Relaxed structures from a DFT study of Na in place of Pb at the 180° domain wall on (100) in tetragonal PbTiO3

They can include metastable forms and reference structures, such as a clean host or a free molecule. Learned potentials proposed many of the starting structures, and made any amorphous part.

The defect with the wall at one place (NaO108Pb35Ti36, charge -1), relaxed in r2SCAN+rVV10:
180
Lattice="8.2658 0 0 0 7.8106 0 0.0004 0.0001 35.1343" pbc="T T T"
O 2.017 1.866 0.002
O 6.153 1.863 0
O 2.017 5.767 0.002
O 6.151 5.772 0
O 0.063 1.916 1.925
O 4.197 1.917 1.923
Ti 1.874 2.006 1.941
Ti 6.01 2.006 1.94
O 0.063 5.823 1.924
O 4.197 5.822 1.923
Ti 1.875 5.911 1.941
Ti 6.009 5.911 1.941
O 2.132 3.877 1.971
O 6.266 3.877 1.968
O 2.134 7.782 1.968
O 6.265 7.782 1.97
Pb 3.754 0.031 3.901
Pb 7.886 0.031 3.901
O 2.177 1.921 3.907
O 6.31 1.923 3.907
Pb 3.754 3.936 3.901
Pb 7.886 3.936 3.901
O 2.177 5.829 3.907
O 6.31 5.827 3.907
O 0.084 1.931 5.857
O 4.216 1.931 5.857
Ti 1.855 1.955 5.859
Ti 5.988 1.956 5.859
O 2.179 3.888 5.856
O 6.312 3.888 5.857
O 0.084 5.836 5.857
O 4.216 5.836 5.857
Ti 1.855 5.861 5.859
Ti 5.988 5.861 5.859
O 2.179 7.793 5.857
O 6.311 7.793 5.856
Pb 3.752 0.031 7.82
Pb 7.885 0.031 7.819
O 2.176 1.923 7.807
O 6.308 1.922 7.807
Pb 3.752 3.936 7.819
Pb 7.884 3.936 7.819
O 2.176 5.827 7.807
O 6.308 5.827 7.807
O 2.13 3.877 9.744
O 6.261 3.876 9.744
O 2.129 7.782 9.744
O 6.262 7.782 9.744
O 0.059 1.917 9.789
O 4.194 1.916 9.791
Ti 1.871 2.005 9.777
Ti 6.006 2.005 9.777
O 0.059 5.821 9.789
O 4.194 5.822 9.791
Ti 1.871 5.91 9.776
Ti 6.006 5.911 9.777
Pb 4.105 0.2 11.736
Pb 8.244 0.201 11.742
O 2.011 1.865 11.713
O 6.146 1.865 11.715
Pb 4.104 4.105 11.736
Pb 8.242 4.106 11.741
O 2.012 5.769 11.713
O 6.147 5.77 11.715
O 3.985 1.923 13.627
O 8.115 1.922 13.631
O 3.985 5.828 13.627
O 8.115 5.828 13.631
Ti 2.174 2.01 13.673
Ti 6.303 2.01 13.67
O 1.91 3.881 13.668
O 6.043 3.881 13.673
Ti 2.174 5.915 13.673
Ti 6.303 5.915 13.671
O 1.911 7.786 13.666
O 6.042 7.786 13.674
O 1.883 1.926 15.614
O 6.006 1.929 15.619
Pb 0.301 3.936 15.649
O 1.884 5.834 15.614
O 6.006 5.833 15.619
Pb 0.301 0.03 15.652
Pb 4.434 0.03 15.652
Pb 4.434 3.935 15.655
O 8.11 1.935 17.548
O 8.11 5.846 17.548
O 3.98 1.94 17.574
Ti 2.208 1.952 17.591
Ti 6.34 1.952 17.59
O 1.882 3.893 17.554
O 6.019 3.893 17.567
O 3.98 5.841 17.573
Ti 2.208 5.858 17.591
Ti 6.341 5.857 17.59
O 1.889 7.798 17.56
O 6.015 7.798 17.563
O 1.877 1.947 19.511
O 6.044 1.933 19.53
O 1.878 5.835 19.512
O 6.045 5.85 19.53
Pb 0.331 3.901 19.555
Pb 4.449 3.903 19.588
Pb 0.32 7.808 19.575
Pb 4.438 7.809 19.568
O 1.955 7.799 21.431
Ti 2.205 1.918 21.516
Ti 6.383 1.932 21.499
O 8.143 1.89 21.505
O 3.986 1.96 21.464
O 1.865 3.893 21.454
O 6.07 3.894 21.48
O 3.986 5.824 21.464
Ti 2.205 5.876 21.514
Ti 6.383 5.864 21.498
O 8.143 5.896 21.507
O 6.014 7.799 21.476
O 6.025 1.932 23.425
O 1.95 1.97 23.425
Pb 0.335 3.899 23.428
Pb 4.442 3.902 23.428
O 1.95 5.812 23.425
O 6.026 5.854 23.425
Na 0.395 7.802 23.427
Pb 4.438 7.807 23.428
Ti 2.205 1.918 25.337
O 8.144 1.891 25.344
Ti 2.206 5.876 25.338
O 8.144 5.895 25.342
Ti 6.384 1.931 25.354
O 3.986 1.96 25.385
O 1.866 3.892 25.394
O 6.07 3.893 25.368
O 3.986 5.823 25.384
Ti 6.384 5.864 25.355
O 1.956 7.798 25.417
O 6.014 7.799 25.372
O 1.879 1.947 27.338
O 6.046 1.933 27.319
Pb 0.333 3.901 27.299
Pb 4.452 3.904 27.268
O 1.879 5.834 27.337
O 6.046 5.849 27.319
Pb 0.323 7.808 27.28
Pb 4.441 7.81 27.288
O 3.983 1.939 29.275
O 8.112 1.934 29.301
Ti 2.211 1.951 29.261
Ti 6.343 1.952 29.263
O 1.885 3.892 29.294
O 6.021 3.893 29.281
O 3.982 5.841 29.275
O 8.113 5.846 29.301
Ti 2.211 5.858 29.261
Ti 6.344 5.857 29.263
O 1.891 7.797 29.287
O 6.017 7.798 29.286
Pb 0.305 0.03 31.203
Pb 4.438 0.03 31.203
O 1.887 1.925 31.235
O 6.009 1.929 31.23
Pb 0.305 3.936 31.206
Pb 4.438 3.935 31.199
O 1.887 5.834 31.235
O 6.01 5.831 31.23
O 3.989 1.922 33.222
O 8.119 1.922 33.218
Ti 2.179 2.009 33.18
Ti 6.308 2.01 33.181
O 1.915 3.88 33.178
O 6.047 3.88 33.176
O 3.99 5.827 33.221
O 8.119 5.827 33.218
Ti 2.179 5.915 33.179
Ti 6.308 5.915 33.182
O 1.916 7.786 33.182
O 6.047 7.786 33.172
Pb 4.105 0.201 35.12
Pb 8.242 0.202 35.115
Pb 4.108 4.106 35.119
Pb 8.246 4.107 35.114

The defect with the wall at one place (NaO108Pb35Ti36, charge -1), relaxed in r2SCAN+rVV10:
180
Lattice="8.2658 0 0 0 7.8106 0 0.0004 0.0001 35.1343" pbc="T T T"
Pb 4.102 0.2 0.024
Pb 8.231 0.2 0.03
O 2.061 1.864 0.005
O 6.197 1.865 0.003
Pb 4.101 4.105 0.026
Pb 8.229 4.106 0.03
O 2.062 5.77 0.005
O 6.197 5.768 0.003
O 0.093 1.922 1.921
O 4.223 1.922 1.917
O 0.093 5.827 1.921
O 4.223 5.827 1.917
Ti 1.904 2.01 1.96
Ti 6.034 2.009 1.962
O 2.166 3.88 1.964
O 6.298 3.881 1.96
Ti 1.904 5.914 1.96
Ti 6.034 5.915 1.962
O 2.166 7.786 1.966
O 6.297 7.786 1.957
Pb 3.772 0.029 3.941
Pb 7.906 0.029 3.941
O 2.202 1.929 3.909
O 6.324 1.926 3.905
Pb 3.773 3.934 3.945
Pb 7.906 3.935 3.938
O 2.202 5.832 3.909
O 6.324 5.834 3.905
O 0.098 1.935 5.839
O 6.326 3.893 5.845
O 0.097 5.847 5.839
O 4.227 1.94 5.865
Ti 5.999 1.95 5.881
Ti 1.866 1.951 5.879
O 2.188 3.893 5.858
O 4.227 5.841 5.865
Ti 1.866 5.856 5.879
Ti 5.999 5.856 5.881
O 2.193 7.798 5.854
O 6.318 7.798 5.851
O 2.162 1.934 7.821
O 6.33 1.948 7.802
Pb 7.876 3.899 7.844
O 2.163 5.85 7.821
O 6.329 5.836 7.802
Pb 3.758 3.901 7.876
Pb 3.769 7.806 7.856
Pb 7.886 7.806 7.864
O 6.342 3.893 9.745
O 6.252 7.799 9.722
O 0.064 1.89 9.796
Ti 1.824 1.93 9.788
Ti 6.002 1.918 9.805
O 4.221 1.962 9.754
O 2.136 3.894 9.772
O 4.221 5.824 9.755
O 0.064 5.896 9.796
Ti 1.824 5.862 9.788
Ti 6.002 5.876 9.804
O 2.194 7.799 9.766
O 2.182 1.931 11.715
O 6.257 1.972 11.715
Pb 3.765 3.898 11.717
Pb 7.872 3.897 11.716
O 6.258 5.813 11.715
O 2.182 5.855 11.715
Pb 3.769 7.803 11.716
Na 7.811 7.804 11.716
O 0.064 1.89 13.634
Ti 1.823 1.93 13.643
Ti 6.002 1.917 13.627
O 0.064 5.895 13.634
Ti 1.823 5.863 13.644
Ti 6.002 5.875 13.628
O 4.221 1.961 13.676
O 2.136 3.893 13.658
O 6.342 3.893 13.685
O 4.221 5.823 13.675
O 2.194 7.799 13.664
O 6.251 7.798 13.708
O 2.162 1.934 15.61
O 6.329 1.947 15.628
Pb 3.757 3.902 15.557
Pb 7.875 3.9 15.588
O 2.162 5.849 15.609
O 6.329 5.835 15.628
Pb 3.767 7.807 15.576
Pb 7.886 7.806 15.568
O 0.096 1.934 17.591
O 4.226 1.939 17.565
Ti 1.865 1.951 17.552
Ti 5.998 1.95 17.55
O 2.187 3.892 17.572
O 6.324 3.892 17.585
O 0.096 5.846 17.591
O 4.226 5.84 17.565
Ti 1.865 5.856 17.552
Ti 5.998 5.857 17.55
O 2.192 7.798 17.576
O 6.317 7.797 17.578
Pb 3.771 0.028 19.492
Pb 7.905 0.029 19.491
O 2.201 1.928 19.521
O 6.322 1.925 19.525
Pb 3.771 3.934 19.488
Pb 7.904 3.935 19.495
O 2.2 5.832 19.521
O 6.322 5.834 19.525
O 0.091 1.921 21.508
O 4.221 1.921 21.513
Ti 1.902 2.01 21.471
Ti 6.031 2.008 21.469
O 2.163 3.88 21.465
O 6.295 3.88 21.469
O 0.091 5.827 21.508
O 4.221 5.827 21.512
Ti 1.902 5.914 21.471
Ti 6.032 5.914 21.469
O 2.164 7.785 21.464
O 6.296 7.785 21.472
Pb 4.1 0.2 23.407
Pb 8.229 0.201 23.402
O 2.059 1.863 23.424
O 6.194 1.865 23.426
Pb 4.105 4.105 23.409
Pb 8.233 4.106 23.405
O 2.058 5.77 23.425
O 6.193 5.768 23.427
O 4.013 1.916 25.348
O 8.147 1.916 25.35
O 4.013 5.821 25.348
O 8.147 5.821 25.35
Ti 2.201 2.006 25.364
Ti 6.335 2.005 25.365
O 1.944 3.876 25.393
O 6.077 3.876 25.395
Ti 2.201 5.911 25.365
Ti 6.335 5.91 25.365
O 1.946 7.781 25.395
O 6.077 7.781 25.394
Pb 0.323 0.032 27.324
Pb 4.456 0.032 27.324
O 1.9 1.921 27.332
O 6.032 1.921 27.332
Pb 0.323 3.937 27.325
Pb 4.456 3.937 27.324
O 1.9 5.826 27.332
O 6.032 5.826 27.332
O 3.993 1.93 29.282
O 8.126 1.93 29.282
Ti 2.221 1.956 29.283
Ti 6.354 1.956 29.283
O 1.898 3.887 29.282
O 6.03 3.887 29.282
O 3.993 5.835 29.282
O 8.126 5.835 29.282
Ti 2.221 5.861 29.283
Ti 6.354 5.861 29.283
O 1.898 7.792 29.281
O 6.03 7.792 29.281
Pb 0.324 0.031 31.243
Pb 4.457 0.031 31.242
O 1.901 1.921 31.232
O 6.033 1.921 31.232
Pb 0.324 3.937 31.243
Pb 4.457 3.937 31.243
O 1.901 5.826 31.232
O 6.034 5.827 31.232
O 4.015 1.916 33.215
O 8.149 1.916 33.213
Ti 2.203 2.005 33.201
Ti 6.337 2.005 33.2
O 1.947 3.876 33.169
O 6.079 3.876 33.168
O 4.015 5.821 33.215
O 8.149 5.821 33.214
Ti 2.203 5.91 33.201
Ti 6.337 5.91 33.2
O 1.947 7.781 33.169
O 6.079 7.781 33.17

The defect with the wall at one place (NaO108Pb35Ti36, charge -1), relaxed in r2SCAN+rVV10:
180
Lattice="8.2658 0 0 0 7.8106 0 0.0004 0.0001 35.1343" pbc="T T T"
Pb 4.087 0.198 0.03
Pb 8.218 0.198 0.03
O 2.065 1.865 -0.002
O 6.197 1.865 -0.002
Pb 4.085 4.103 0.032
Pb 8.217 4.103 0.032
O 2.065 5.772 -0.002
O 6.197 5.771 -0.002
O 0.089 1.923 1.91
O 4.223 1.923 1.912
O 0.089 5.828 1.91
O 4.222 5.828 1.912
Ti 1.9 2.01 1.958
Ti 6.033 2.01 1.96
O 2.165 3.881 1.951
O 6.299 3.881 1.951
Ti 1.9 5.915 1.958
Ti 6.033 5.915 1.96
O 2.165 7.786 1.953
O 6.298 7.786 1.952
Pb 3.771 0.034 3.942
Pb 7.903 0.033 3.943
O 2.193 1.927 3.899
O 6.329 1.926 3.898
Pb 3.771 3.938 3.942
Pb 7.903 3.938 3.943
O 2.192 5.83 3.899
O 6.328 5.831 3.899
O 4.224 1.933 5.844
O 2.188 3.891 5.844
O 6.318 3.89 5.84
O 4.224 5.839 5.845
O 2.188 7.795 5.84
O 6.318 7.795 5.84
O 0.092 1.934 5.851
Ti 1.865 1.958 5.878
Ti 5.997 1.958 5.88
O 0.092 5.839 5.85
Ti 1.865 5.864 5.878
Ti 5.996 5.863 5.881
O 2.183 1.922 7.799
O 6.297 1.924 7.802
O 2.181 5.834 7.801
O 6.299 5.829 7.802
Pb 3.761 0.032 7.86
Pb 7.885 0.03 7.864
Pb 3.759 3.935 7.863
Pb 7.887 3.936 7.864
O 2.113 3.881 9.727
O 6.248 3.879 9.732
O 2.118 7.786 9.738
O 6.251 7.782 9.732
O 0.05 1.921 9.759
O 4.189 1.917 9.792
Ti 1.861 1.997 9.793
Ti 6.001 2.002 9.803
O 0.053 5.825 9.765
O 4.187 5.824 9.789
Ti 1.864 5.904 9.789
Ti 5.999 5.904 9.803
O 1.962 1.891 11.705
O 6.146 1.874 11.722
O 1.973 5.771 11.709
O 6.131 5.792 11.724
Pb 0.032 0.169 11.79
Pb 4.119 0.189 11.791
Pb 0.064 4.068 11.785
Pb 4.118 4.096 11.805
O 3.968 1.956 13.612
O 1.85 3.881 13.641
O 3.966 5.807 13.624
O 8.13 5.889 13.646
O 1.954 7.798 13.626
O 8.126 1.882 13.657
Ti 2.147 1.991 13.714
Ti 6.331 1.995 13.679
O 6.075 3.888 13.679
Ti 2.143 5.946 13.707
Ti 6.329 5.921 13.675
O 6.007 7.795 13.671
Na 0.358 0.033 15.65
Pb 4.421 0.031 15.631
O 5.998 1.927 15.612
O 1.927 1.965 15.612
Pb 4.424 3.941 15.638
O 1.914 5.814 15.61
O 6.006 5.851 15.611
Pb 0.305 3.934 15.65
Ti 2.187 1.928 17.533
Ti 6.366 1.94 17.544
O 8.125 1.898 17.524
O 6.053 3.899 17.548
Ti 2.188 5.89 17.537
Ti 6.364 5.875 17.546
O 8.125 5.899 17.522
O 3.968 1.967 17.567
O 1.844 3.897 17.573
O 3.968 5.825 17.558
O 1.94 7.803 17.603
O 5.995 7.804 17.555
Pb 0.31 -0.001 19.486
Pb 4.43 0.001 19.495
O 6.032 1.939 19.503
O 1.865 1.954 19.522
Pb 0.32 3.901 19.505
Pb 4.442 3.902 19.475
O 1.868 5.838 19.52
O 6.032 5.854 19.502
Ti 2.205 1.945 21.454
O 3.975 1.945 21.452
Ti 6.338 1.945 21.456
O 8.106 1.941 21.478
O 1.879 3.897 21.476
O 6.014 3.897 21.462
O 3.975 5.848 21.454
Ti 2.205 5.851 21.454
Ti 6.338 5.85 21.455
O 8.105 5.853 21.477
O 1.885 7.802 21.466
O 6.011 7.802 21.466
O 1.885 1.941 23.419
O 6.007 1.944 23.415
Pb 0.304 3.897 23.411
Pb 4.436 3.897 23.406
O 6.008 5.847 23.415
O 1.884 5.85 23.419
Pb 0.304 7.801 23.408
Pb 4.436 7.801 23.409
Ti 2.206 1.942 25.368
O 3.974 1.942 25.372
Ti 6.336 1.943 25.368
O 8.105 1.942 25.367
O 1.881 3.895 25.37
O 6.013 3.895 25.368
Ti 2.206 5.848 25.368
O 3.974 5.847 25.372
Ti 6.336 5.848 25.368
O 8.105 5.847 25.367
O 1.881 7.8 25.373
O 6.013 7.8 25.367
O 1.88 1.94 27.323
O 6.016 1.939 27.321
Pb 0.308 3.898 27.326
Pb 4.44 3.898 27.326
O 1.88 5.844 27.323
O 6.016 5.845 27.321
Pb 0.308 7.804 27.326
Pb 4.44 7.804 27.326
Ti 2.209 1.948 29.282
O 3.98 1.937 29.277
Ti 6.343 1.948 29.283
O 8.113 1.937 29.279
O 1.886 3.891 29.272
O 6.019 3.891 29.27
O 3.98 5.842 29.277
O 8.113 5.842 29.279
Ti 2.209 5.854 29.282
Ti 6.343 5.854 29.282
O 1.886 7.797 29.271
O 6.019 7.797 29.271
Pb 0.314 0.027 31.245
Pb 4.447 0.027 31.244
O 1.893 1.924 31.225
O 6.025 1.925 31.224
Pb 0.314 3.933 31.245
Pb 4.447 3.933 31.245
O 1.893 5.83 31.225
O 6.025 5.83 31.224
O 4.011 1.917 33.205
O 8.143 1.917 33.206
Ti 2.199 2.005 33.198
Ti 6.331 2.005 33.198
O 1.944 3.877 33.16
O 6.077 3.877 33.16
O 4.011 5.823 33.205
O 8.143 5.823 33.206
Ti 2.199 5.91 33.198
Ti 6.331 5.91 33.199
O 1.944 7.782 33.16
O 6.076 7.782 33.16

The defect with the wall at one place (NaO108Pb35Ti36, charge -1), relaxed in r2SCAN+rVV10:
180
Lattice="8.2658 0 0 0 7.8106 0 0.0004 0.0001 35.1343" pbc="T T T"
Pb 4.102 0.204 0.013
Pb 8.235 0.204 0.012
O 2.045 1.866 0.001
O 6.177 1.865 0.001
Pb 4.104 4.109 0.013
Pb 8.238 4.109 0.012
O 2.045 5.771 0.001
O 6.177 5.771 0.001
O 0.084 1.922 1.918
O 4.217 1.922 1.919
O 0.084 5.828 1.918
O 4.217 5.828 1.919
Ti 1.896 2.011 1.954
Ti 6.029 2.011 1.954
O 2.156 3.881 1.961
O 6.289 3.881 1.961
Ti 1.896 5.917 1.954
Ti 6.029 5.917 1.954
O 2.156 7.786 1.961
O 6.289 7.786 1.962
Pb 3.774 0.032 3.925
Pb 7.907 0.032 3.926
O 2.196 1.928 3.904
O 6.331 1.928 3.904
Pb 3.774 3.937 3.925
Pb 7.907 3.937 3.925
O 2.196 5.833 3.904
O 6.33 5.833 3.904
O 0.103 1.938 5.85
O 4.235 1.938 5.846
O 4.235 5.843 5.846
O 6.33 7.798 5.849
Ti 1.874 1.953 5.871
Ti 6.006 1.953 5.871
O 2.197 3.893 5.851
O 6.33 3.893 5.851
O 0.103 5.843 5.851
Ti 1.874 5.858 5.872
Ti 6.005 5.858 5.87
O 2.197 7.798 5.851
Pb 3.769 0 7.842
Pb 7.904 0 7.843
O 2.198 1.939 7.806
O 6.324 1.937 7.806
Pb 3.769 3.906 7.846
Pb 7.904 3.907 7.839
O 2.198 5.842 7.806
O 6.324 5.844 7.807
O 6.326 3.894 9.749
O 2.189 7.798 9.747
O 0.096 1.937 9.754
O 4.228 1.938 9.768
Ti 1.867 1.95 9.788
Ti 5.999 1.951 9.785
O 2.186 3.893 9.755
O 0.098 5.846 9.754
O 4.228 5.843 9.766
Ti 1.868 5.857 9.79
Ti 5.997 5.857 9.785
O 6.322 7.798 9.753
O 2.169 1.921 11.712
O 6.332 1.934 11.704
Pb 7.897 3.925 11.741
O 2.166 5.843 11.716
O 6.329 5.832 11.711
Pb 3.767 0.038 11.764
Pb 7.899 0.028 11.761
Pb 3.746 3.919 11.787
O 2.106 3.882 13.64
O 2.165 7.793 13.65
O 6.247 7.788 13.639
O 0.046 1.906 13.701
O 4.228 1.935 13.672
Ti 1.83 1.971 13.713
Ti 6.046 1.993 13.707
O 6.308 3.883 13.65
O 4.213 5.807 13.684
O 0.058 5.869 13.729
Ti 1.858 5.917 13.701
Ti 6.028 5.921 13.694
Na 8.241 0.131 15.623
Pb 4.102 0.207 15.62
O 2.069 1.901 15.609
O 6.125 1.9 15.623
Pb 4.105 4.082 15.622
Pb 8.241 4.071 15.623
O 2.051 5.771 15.613
O 6.142 5.774 15.62
O 8.152 1.909 17.529
Ti 2.152 1.992 17.529
Ti 6.369 1.971 17.523
O 3.986 5.808 17.546
Ti 2.171 5.922 17.543
Ti 6.341 5.918 17.534
O 8.141 5.869 17.501
O 3.97 1.935 17.558
O 1.888 3.884 17.58
O 6.089 3.882 17.588
O 1.951 7.788 17.589
O 6.034 7.794 17.582
Pb 0.303 0.028 19.481
Pb 4.435 0.039 19.475
O 1.867 1.933 19.527
O 6.03 1.922 19.52
Pb 0.305 3.924 19.499
Pb 4.456 3.92 19.452
O 1.871 5.833 19.52
O 6.034 5.842 19.515
Ti 6.335 1.95 21.448
Ti 6.334 5.857 21.446
Ti 2.203 1.95 21.451
O 3.974 1.938 21.463
O 8.106 1.936 21.476
O 1.876 3.894 21.48
O 6.016 3.893 21.476
O 3.974 5.843 21.465
O 8.104 5.847 21.477
Ti 2.206 5.856 21.451
O 1.88 7.798 21.477
O 6.012 7.798 21.482
O 1.88 1.938 23.424
O 6.006 1.94 23.425
Pb 0.299 3.903 23.401
Pb 4.434 3.902 23.393
O 1.88 5.844 23.424
O 6.006 5.843 23.424
Pb 0.299 7.806 23.397
Pb 4.434 7.807 23.397
Ti 2.2 1.945 25.363
O 3.969 1.94 25.381
Ti 6.332 1.945 25.362
O 8.101 1.94 25.376
O 1.876 3.893 25.38
O 6.009 3.893 25.38
O 3.969 5.845 25.38
Ti 6.332 5.85 25.362
O 8.101 5.845 25.375
Ti 2.201 5.85 25.364
O 1.876 7.798 25.381
O 6.009 7.798 25.38
O 1.874 1.938 27.329
O 6.009 1.938 27.329
Pb 0.3 3.901 27.314
Pb 4.434 3.902 27.314
O 1.875 5.843 27.329
O 6.009 5.843 27.329
Pb 0.3 7.807 27.314
Pb 4.434 7.807 27.314
O 3.972 1.937 29.285
O 8.105 1.937 29.286
Ti 2.202 1.951 29.277
Ti 6.335 1.951 29.277
O 1.878 3.892 29.281
O 6.011 3.892 29.282
O 3.972 5.842 29.286
O 8.105 5.842 29.286
Ti 2.202 5.856 29.277
Ti 6.335 5.856 29.277
O 1.878 7.797 29.281
O 6.011 7.797 29.281
Pb 0.306 0.03 31.231
Pb 4.439 0.03 31.231
O 1.883 1.926 31.231
O 6.016 1.926 31.231
Pb 0.306 3.935 31.231
Pb 4.439 3.935 31.23
O 1.883 5.831 31.231
O 6.016 5.831 31.231
O 4 1.92 33.215
O 8.133 1.92 33.214
Ti 2.188 2.008 33.194
Ti 6.321 2.008 33.193
O 1.928 3.88 33.17
O 6.062 3.88 33.169
O 4 5.825 33.215
O 8.133 5.826 33.215
Ti 2.188 5.913 33.194
Ti 6.321 5.913 33.194
O 1.929 7.785 33.169
O 6.062 7.785 33.169

The defect with the wall at one place (NaO108Pb35Ti36, charge -1), relaxed in r2SCAN+rVV10:
180
Lattice="8.2658 0 0 0 7.8106 0 0.0004 0.0001 35.1343" pbc="T T T"
O 2.025 1.865 0.007
O 6.156 1.865 0.007
O 2.025 5.77 0.007
O 6.156 5.771 0.007
O 0.071 1.92 1.928
O 4.204 1.919 1.93
Ti 1.883 2.008 1.949
Ti 6.016 2.008 1.95
O 0.071 5.825 1.928
O 4.204 5.824 1.93
Ti 1.883 5.913 1.949
Ti 6.016 5.913 1.95
O 2.14 3.879 1.974
O 6.274 3.879 1.972
O 2.14 7.784 1.974
O 6.273 7.784 1.974
Pb 3.764 0.03 3.911
Pb 7.896 0.029 3.912
O 2.185 1.926 3.913
O 6.321 1.927 3.911
Pb 3.764 3.935 3.912
Pb 7.896 3.935 3.912
O 2.185 5.832 3.913
O 6.32 5.831 3.912
O 0.097 1.938 5.86
O 4.228 1.938 5.855
Ti 1.867 1.951 5.866
Ti 5.998 1.951 5.866
O 2.191 3.893 5.864
O 6.322 3.893 5.862
O 0.097 5.843 5.86
O 4.228 5.843 5.855
Ti 1.867 5.856 5.866
Ti 5.998 5.857 5.866
O 2.191 7.798 5.865
O 6.322 7.798 5.859
O 2.197 1.941 7.816
O 6.319 1.938 7.813
Pb 3.766 3.901 7.832
Pb 7.899 3.901 7.826
O 2.196 5.845 7.817
O 6.319 5.847 7.813
Pb 3.766 7.806 7.829
Pb 7.899 7.806 7.83
O 0.098 1.939 9.753
Ti 1.866 1.945 9.78
O 4.228 1.944 9.779
Ti 5.999 1.944 9.781
O 2.189 3.895 9.768
O 6.325 3.896 9.756
O 4.228 5.846 9.778
O 0.098 5.851 9.754
Ti 1.866 5.85 9.78
Ti 5.998 5.85 9.781
O 2.193 7.801 9.765
O 6.318 7.801 9.765
O 2.171 1.938 11.729
O 6.339 1.953 11.71
Pb 7.885 3.899 11.732
O 6.336 5.837 11.713
O 2.172 5.852 11.729
Pb 3.775 7.808 11.742
Pb 3.763 3.9 11.762
Pb 7.894 7.807 11.752
O 6.265 7.801 13.628
O 0.08 1.895 13.709
Ti 1.839 1.937 13.691
Ti 6.017 1.925 13.702
O 4.237 1.966 13.663
O 2.152 3.897 13.683
O 6.362 3.895 13.658
O 4.236 5.822 13.672
O 0.079 5.897 13.709
Ti 1.84 5.871 13.689
Ti 6.017 5.886 13.699
O 2.211 7.802 13.675
Pb 3.784 0.026 15.606
Na 7.846 0.027 15.589
O 2.209 1.925 15.62
O 6.277 1.964 15.62
Pb 3.78 3.935 15.6
Pb 7.9 3.928 15.587
O 2.2 5.85 15.621
O 6.291 5.812 15.623
Ti 6.058 1.986 17.523
Ti 6.062 5.941 17.527
O 0.08 1.876 17.573
Ti 1.875 1.991 17.556
O 4.239 1.956 17.621
O 2.129 3.886 17.552
O 6.359 3.879 17.59
O 4.241 5.802 17.608
O 0.076 5.889 17.586
Ti 1.875 5.916 17.561
O 2.205 7.793 17.562
O 6.248 7.795 17.607
Pb 4.085 0.181 19.445
Pb 8.174 0.164 19.448
Pb 4.088 4.091 19.433
O 2.061 1.872 19.51
O 6.248 1.89 19.526
Pb 8.139 4.062 19.452
O 2.075 5.79 19.508
O 6.235 5.769 19.523
O 4.021 1.917 21.438
Ti 2.208 1.999 21.432
Ti 6.347 1.994 21.443
O 4.022 5.822 21.442
Ti 2.21 5.901 21.432
Ti 6.345 5.901 21.445
O 8.158 1.918 21.473
O 1.961 3.877 21.498
O 6.096 3.878 21.504
O 8.155 5.824 21.467
O 1.959 7.781 21.498
O 6.09 7.784 21.493
Pb 0.326 0.023 23.373
Pb 4.449 0.024 23.378
O 1.914 1.923 23.429
O 6.027 1.921 23.433
Pb 0.324 3.928 23.374
Pb 4.451 3.928 23.376
O 1.912 5.829 23.429
O 6.029 5.833 23.432
Ti 2.217 1.947 25.353
O 3.988 1.934 25.384
Ti 6.349 1.946 25.355
O 8.12 1.935 25.376
O 1.895 3.889 25.391
O 6.025 3.889 25.388
O 3.988 5.84 25.382
O 8.12 5.839 25.377
Ti 2.217 5.852 25.353
Ti 6.349 5.852 25.355
O 1.895 7.794 25.392
O 6.025 7.794 25.392
O 1.885 1.935 27.335
O 6.021 1.936 27.335
Pb 0.312 3.901 27.297
Pb 4.444 3.901 27.298
O 1.885 5.84 27.335
O 6.021 5.839 27.335
Pb 0.312 7.806 27.297
Pb 4.444 7.807 27.298
Ti 2.205 1.949 29.27
O 3.975 1.935 29.293
Ti 6.338 1.949 29.271
O 8.109 1.935 29.295
O 1.881 3.89 29.292
O 6.014 3.89 29.292
O 3.975 5.84 29.293
O 8.108 5.841 29.294
Ti 2.205 5.854 29.27
Ti 6.338 5.854 29.271
O 1.881 7.796 29.292
O 6.014 7.796 29.291
Pb 0.303 0.028 31.215
Pb 4.436 0.028 31.215
O 1.88 1.926 31.239
O 6.012 1.926 31.238
Pb 0.303 3.933 31.215
Pb 4.436 3.933 31.215
O 1.88 5.831 31.239
O 6.012 5.831 31.238
O 3.99 1.921 33.224
O 8.123 1.921 33.225
Ti 2.179 2.009 33.189
Ti 6.311 2.009 33.189
O 1.916 3.88 33.182
O 6.049 3.88 33.181
O 3.99 5.827 33.225
O 8.122 5.827 33.225
Ti 2.179 5.914 33.189
Ti 6.311 5.914 33.189
O 1.916 7.785 33.182
O 6.049 7.785 33.181
Pb 4.111 0.202 35.128
Pb 8.244 0.201 35.129
Pb 4.111 4.107 35.129
Pb 8.243 4.107 35.129
